Relaxed structures: P63mc AlN(10-10) on P4/nmm PbBrF(001)

6 cells of AlN(10-10) on 5 of PbBrF(001), with [1-210] along [110]; the film is strained by −1.1% and −4.8% in the plane and +1.8% along its normal. The learned potential PET-MAD placed the film on the substrate, for up to three pairs of terminations. DFT then relaxed up to 6 Å on each side of the interface, with the rest of the substrate held and the rest of the film rigid, and the same atoms of each slab alone.

The interface (84 Al, 30 Br, 30 F, 84 N and 30 Pb atoms), relaxed in r2SCAN+rVV10:
258
Lattice="4.1742 4.1742 0 -12.5228 8.3485 0 0 0 53.76" pbc="T T F"
Br -6.257 4.18 6.516
Br -2.083 4.18 6.516
Br 2.091 4.18 6.516
Br -10.431 8.354 6.516
Br -6.257 8.354 6.516
Pb -0.005 2.081 7.792
Pb -8.353 6.255 7.792
Pb -4.179 6.255 7.792
Pb -0.005 6.255 7.792
Pb -8.353 10.43 7.792
F 0.002 0.003 9.256
F -2.082 2.089 9.253
F -4.172 4.177 9.256
F 0.002 4.177 9.256
F -6.257 6.263 9.253
F -2.082 6.263 9.253
F -8.346 8.352 9.256
F -4.172 8.352 9.256
F -10.431 10.438 9.253
F -6.256 10.438 9.253
Pb -6.261 4.176 10.712
Pb -2.087 4.176 10.712
Pb 2.087 4.176 10.712
Pb -10.436 8.35 10.712
Pb -6.261 8.35 10.712
Br 0 2.087 11.924
Br -8.349 6.261 11.924
Br -4.174 6.261 11.924
Br 0 6.261 11.924
Br -8.349 10.436 11.924
Br -6.261 4.174 14.184
Br -2.087 4.174 14.184
Br 2.087 4.174 14.184
Br -10.436 8.348 14.184
Br -6.261 8.348 14.184
Pb 0 2.087 15.376
Pb -8.349 6.261 15.376
Pb -4.174 6.261 15.376
Pb 0 6.261 15.376
Pb -8.349 10.436 15.376
F 0 0 16.829
F -2.087 2.087 16.829
F 2.087 2.087 16.829
F -4.174 4.174 16.829
F 0 4.174 16.829
F -6.261 6.261 16.829
F -2.087 6.261 16.829
F -8.349 8.348 16.829
F -4.174 8.348 16.829
F -6.261 10.436 16.829
Pb -6.261 4.174 18.281
Pb -2.087 4.174 18.281
Pb 2.087 4.174 18.281
Pb -10.436 8.348 18.281
Pb -6.261 8.348 18.281
Br 0 2.087 19.473
Br -8.349 6.261 19.473
Br -4.174 6.261 19.473
Br 0 6.261 19.473
Br -8.349 10.436 19.473
Br -6.261 4.174 21.734
Br -2.087 4.174 21.734
Br 2.087 4.174 21.734
Br -10.436 8.348 21.734
Br -6.261 8.348 21.734
Pb -0.064 2.163 22.889
Pb -8.3 6.213 22.865
Pb -4.109 6.227 22.942
Pb -8.412 10.467 22.851
Pb -0.011 6.275 23.203
F -1.97 1.907 24.337
F -4.383 4.311 24.342
F 2.068 2.099 24.357
F 0.117 4.101 24.386
F 4.132 4.156 24.368
F -2.166 6.463 24.416
F -8.319 8.236 24.428
F -6.189 10.351 24.422
F -6.311 6.274 24.485
F -4.196 8.394 24.516
Pb 2.091 4.171 25.641
Pb -6.195 4.164 25.774
Pb -10.408 8.281 25.78
Pb -6.31 8.403 25.791
Br 0.23 6.537 26.741
Br -8.319 10.33 26.899
Br -3.915 6.021 27.487
Br 0.058 1.693 27.627
Br -8.854 6.473 27.586
Pb -1.597 4.185 27.77
N -2.204 3.095 29.817
N -0.2 5.11 29.817
N -5.817 6.642 29.945
N -11.336 7.997 29.909
N -3.676 8.686 29.943
N -9.268 10.08 29.943
Al -0.924 1.793 29.979
Al -4.545 5.434 29.982
Al -10.063 6.768 29.972
Al 1.079 3.894 30.146
Al -2.46 7.462 30.124
Al -8.02 8.851 30.119
N -5.013 3.811 30.749
Al 0.452 6.637 30.66
Al -1.639 4.538 30.84
N 2.604 4.512 30.841
N -2.958 5.864 30.839
Al -7.239 5.983 30.794
Al -5.153 8.075 30.778
Al -10.684 9.405 30.81
N -6.453 9.416 30.826
Al -8.581 11.51 30.778
N 0.505 2.391 30.918
N -8.563 7.302 30.879
N 0.835 6.258 32.538
Al -5.48 4.247 32.623
N -1.238 4.154 32.624
Al 2.168 4.94 32.65
N -6.805 5.553 32.624
N -4.728 7.652 32.621
N -10.3 9.042 32.649
Al -6.881 9.822 32.646
N -8.211 11.134 32.627
Al 0.08 2.829 32.69
Al -3.417 6.334 32.652
Al -8.983 7.724 32.668
N -0.56 1.379 33.606
Al -2.707 3.523 33.556
N 1.539 3.484 33.596
N -4.021 4.855 33.582
Al -0.604 5.626 33.554
Al -6.182 7.017 33.562
N -1.93 6.95 33.572
N -7.504 8.35 33.589
Al -11.746 8.399 33.576
Al -4.089 9.101 33.566
N -5.417 10.427 33.599
Al -9.654 10.493 33.571
Al -0.965 1.801 35.373
N -2.29 3.125 35.354
Al 1.122 3.888 35.373
N -0.203 5.213 35.354
Al -4.444 5.279 35.373
N -5.769 6.604 35.354
Al -2.356 7.366 35.373
N -11.334 7.995 35.354
N -3.682 8.691 35.354
Al -7.922 8.758 35.373
N -9.247 10.082 35.354
Al -5.835 10.845 35.373
N 0.493 2.43 36.33
N -5.073 3.821 36.33
N 2.58 4.517 36.33
Al -1.661 4.583 36.311
N -2.986 5.908 36.33
Al -7.226 5.974 36.311
Al 0.427 6.67 36.311
N -8.551 7.3 36.33
Al -5.139 8.061 36.311
N -6.464 9.387 36.33
Al -10.705 9.453 36.311
Al -8.618 11.54 36.311
Al 0.079 2.844 38.109
Al -5.487 4.236 38.109
N -1.247 4.169 38.09
Al 2.166 4.931 38.109
N -6.812 5.56 38.09
Al -3.4 6.323 38.109
N 0.841 6.256 38.09
N -4.725 7.647 38.09
Al -8.966 7.714 38.109
N -10.291 9.039 38.09
Al -6.879 9.801 38.109
N -8.204 11.126 38.09
Al -2.704 3.539 39.046
Al -0.617 5.626 39.046
Al -6.183 7.018 39.046
Al -11.748 8.409 39.046
Al -4.096 9.105 39.046
Al -9.661 10.496 39.046
N -0.551 1.386 39.065
N 1.536 3.474 39.065
N -4.029 4.865 39.065
N -1.942 6.952 39.065
N -7.508 8.344 39.065
N -5.421 10.431 39.065
Al -0.965 1.801 40.844
N -2.29 3.125 40.825
Al 1.122 3.888 40.844
N -0.203 5.213 40.825
Al -4.444 5.279 40.844
N -5.769 6.604 40.825
Al -2.356 7.366 40.844
N -11.334 7.995 40.825
N -3.682 8.691 40.825
Al -7.922 8.758 40.844
N -9.247 10.082 40.825
Al -5.835 10.845 40.844
N 0.493 2.43 41.801
N -5.073 3.821 41.801
N 2.58 4.517 41.801
Al -1.661 4.583 41.782
N -2.986 5.908 41.801
Al -7.226 5.974 41.782
Al 0.427 6.67 41.782
N -8.551 7.3 41.801
Al -5.139 8.061 41.782
N -6.464 9.387 41.801
Al -10.705 9.453 41.782
Al -8.618 11.54 41.782
Al 0.084 2.838 43.586
Al -5.481 4.229 43.586
N -1.243 4.164 43.559
Al 2.172 4.925 43.586
N -6.808 5.555 43.559
Al -3.394 6.316 43.586
N 0.845 6.251 43.559
N -4.721 7.642 43.559
Al -8.96 7.708 43.586
N -10.287 9.034 43.559
Al -6.873 9.795 43.586
N -8.2 11.121 43.559
N -0.553 1.387 44.536
Al -2.715 3.55 44.477
N 1.534 3.475 44.536
N -4.031 4.866 44.536
Al -0.628 5.637 44.477
Al -6.194 7.028 44.477
N -1.944 6.953 44.536
N -7.51 8.345 44.536
Al -11.76 8.42 44.477
Al -4.107 9.115 44.477
N -5.423 10.432 44.536
Al -9.672 10.507 44.477
N -2.273 3.106 46.295
N -0.186 5.193 46.295
N -5.752 6.584 46.295
N -11.317 7.976 46.295
N -3.664 8.671 46.295
N -9.23 10.063 46.295
Al -0.95 1.783 46.392
Al 1.137 3.87 46.392
Al -4.429 5.262 46.392
Al -2.342 7.349 46.392
Al -7.907 8.74 46.392
Al -5.82 10.827 46.392
Al -3.841 2.587 47.021
Al -1.753 4.674 47.021
Al -7.319 6.065 47.021
Al -5.232 8.152 47.021
Al -10.798 9.544 47.021
Al -8.71 11.631 47.021
N 0.499 2.42 47.252
N -5.067 3.811 47.252
N 2.586 4.507 47.252
N -2.98 5.898 47.252
N -8.546 7.29 47.252
N -6.459 9.377 47.252

The strained slab of P63mc AlN(10-10) alone (84 Al and 84 N atoms), relaxed in r2SCAN+rVV10:
168
Lattice="4.1742 4.1742 0 -12.5228 8.3485 0 0 0 30.72" pbc="T T F"
N -2.282 3.115 6.668
N -0.195 5.202 6.667
N -5.76 6.593 6.667
N -11.326 7.984 6.667
N -3.673 8.68 6.668
N -9.239 10.072 6.668
Al -1.057 1.89 6.907
Al 1.03 3.977 6.907
Al -4.536 5.369 6.907
Al -10.102 6.76 6.907
Al -2.449 7.456 6.907
Al -8.014 8.847 6.907
Al -1.644 4.564 7.53
Al -7.209 5.955 7.53
Al 0.443 6.651 7.53
Al -5.122 8.042 7.53
Al -10.688 9.433 7.53
Al -8.601 11.521 7.53
N 0.512 2.408 7.637
N -5.054 3.799 7.637
N 2.599 4.495 7.637
N -2.966 5.886 7.637
N -8.532 7.278 7.637
N -6.445 9.365 7.637
N -1.247 4.167 9.39
N -6.812 5.559 9.39
N 0.841 6.254 9.39
N -4.725 7.646 9.39
N -10.291 9.037 9.39
N -8.204 11.124 9.39
Al 0.071 2.849 9.451
Al -5.495 4.241 9.451
Al 2.158 4.937 9.451
Al -3.407 6.328 9.451
Al -8.973 7.72 9.451
Al -6.886 9.807 9.451
Al -2.696 3.53 10.342
Al -0.609 5.617 10.342
Al -6.175 7.008 10.342
Al -11.74 8.4 10.342
Al -4.088 9.095 10.342
Al -9.653 10.487 10.342
N -0.546 1.38 10.377
N 1.541 3.467 10.377
N -4.025 4.858 10.377
N -1.938 6.946 10.377
N -7.503 8.337 10.377
N -5.416 10.424 10.377
N -2.289 3.123 12.137
N -0.202 5.21 12.137
N -5.768 6.602 12.137
N -11.333 7.993 12.137
N -3.68 8.689 12.137
N -9.246 10.08 12.137
Al -0.964 1.798 12.156
Al 1.123 3.885 12.156
Al -4.442 5.277 12.156
Al -2.355 7.364 12.156
Al -7.921 8.755 12.156
Al -5.834 10.842 12.156
N 0.494 2.428 13.112
N -5.072 3.819 13.112
N 2.581 4.515 13.112
Al -1.659 4.58 13.093
N -2.985 5.906 13.112
Al -7.225 5.972 13.093
Al 0.428 6.668 13.093
N -8.55 7.298 13.112
Al -5.138 8.059 13.093
N -6.463 9.385 13.112
Al -10.704 9.45 13.093
Al -8.617 11.538 13.093
Al 0.08 2.842 14.891
Al -5.486 4.233 14.891
N -1.245 4.167 14.872
Al 2.167 4.929 14.891
N -6.811 5.558 14.872
Al -3.399 6.32 14.891
N 0.842 6.254 14.872
N -4.724 7.645 14.872
Al -8.964 7.712 14.891
N -10.29 9.037 14.872
Al -6.877 9.799 14.891
N -8.203 11.124 14.872
N -0.55 1.384 15.848
Al -2.703 3.537 15.829
N 1.538 3.471 15.848
N -4.028 4.863 15.848
Al -0.616 5.624 15.829
N -1.941 6.95 15.848
Al -6.182 7.015 15.829
N -7.507 8.341 15.848
Al -11.747 8.407 15.829
Al -4.094 9.103 15.829
N -5.42 10.428 15.848
Al -9.66 10.494 15.829
Al -0.964 1.798 17.627
N -2.289 3.123 17.608
Al 1.123 3.885 17.627
N -0.202 5.21 17.608
Al -4.442 5.277 17.627
N -5.768 6.602 17.608
Al -2.355 7.364 17.627
N -11.333 7.993 17.608
N -3.68 8.689 17.608
Al -7.921 8.755 17.627
N -9.246 10.08 17.608
Al -5.834 10.842 17.627
N 0.494 2.428 18.583
N -5.072 3.819 18.583
N 2.581 4.515 18.583
Al -1.659 4.58 18.565
N -2.985 5.906 18.583
Al -7.225 5.972 18.565
Al 0.428 6.668 18.565
N -8.55 7.298 18.583
Al -5.138 8.059 18.565
N -6.463 9.385 18.583
Al -10.704 9.45 18.565
Al -8.617 11.538 18.565
N -1.241 4.162 20.342
N -6.807 5.553 20.342
N 0.846 6.249 20.342
N -4.72 7.64 20.342
N -10.286 9.031 20.342
N -8.198 11.119 20.342
Al 0.085 2.835 20.369
Al -5.48 4.227 20.369
Al 2.173 4.922 20.369
Al -3.393 6.314 20.369
Al -8.959 7.705 20.369
Al -6.872 9.792 20.369
N -0.552 1.385 21.319
Al -2.714 3.547 21.259
N 1.536 3.472 21.319
N -4.03 4.864 21.319
Al -0.627 5.634 21.259
Al -6.193 7.026 21.259
N -1.943 6.951 21.319
N -7.509 8.342 21.319
Al -11.758 8.417 21.259
Al -4.106 9.113 21.259
N -5.421 10.429 21.319
Al -9.671 10.504 21.259
N -2.272 3.103 23.078
N -0.185 5.191 23.078
N -5.75 6.582 23.078
N -11.316 7.974 23.078
N -3.663 8.669 23.078
N -9.229 10.061 23.078
Al -0.949 1.781 23.175
Al 1.138 3.868 23.175
Al -4.428 5.259 23.175
Al -2.341 7.346 23.175
Al -7.906 8.738 23.175
Al -5.819 10.825 23.175
Al -3.84 2.584 23.804
Al -1.752 4.672 23.804
Al -7.318 6.063 23.804
Al -5.231 8.15 23.804
Al -10.797 9.542 23.804
Al -8.709 11.629 23.804
N 0.5 2.418 24.034
N -5.066 3.809 24.034
N 2.587 4.505 24.034
N -2.979 5.896 24.034
N -8.545 7.288 24.034
N -6.458 9.375 24.034
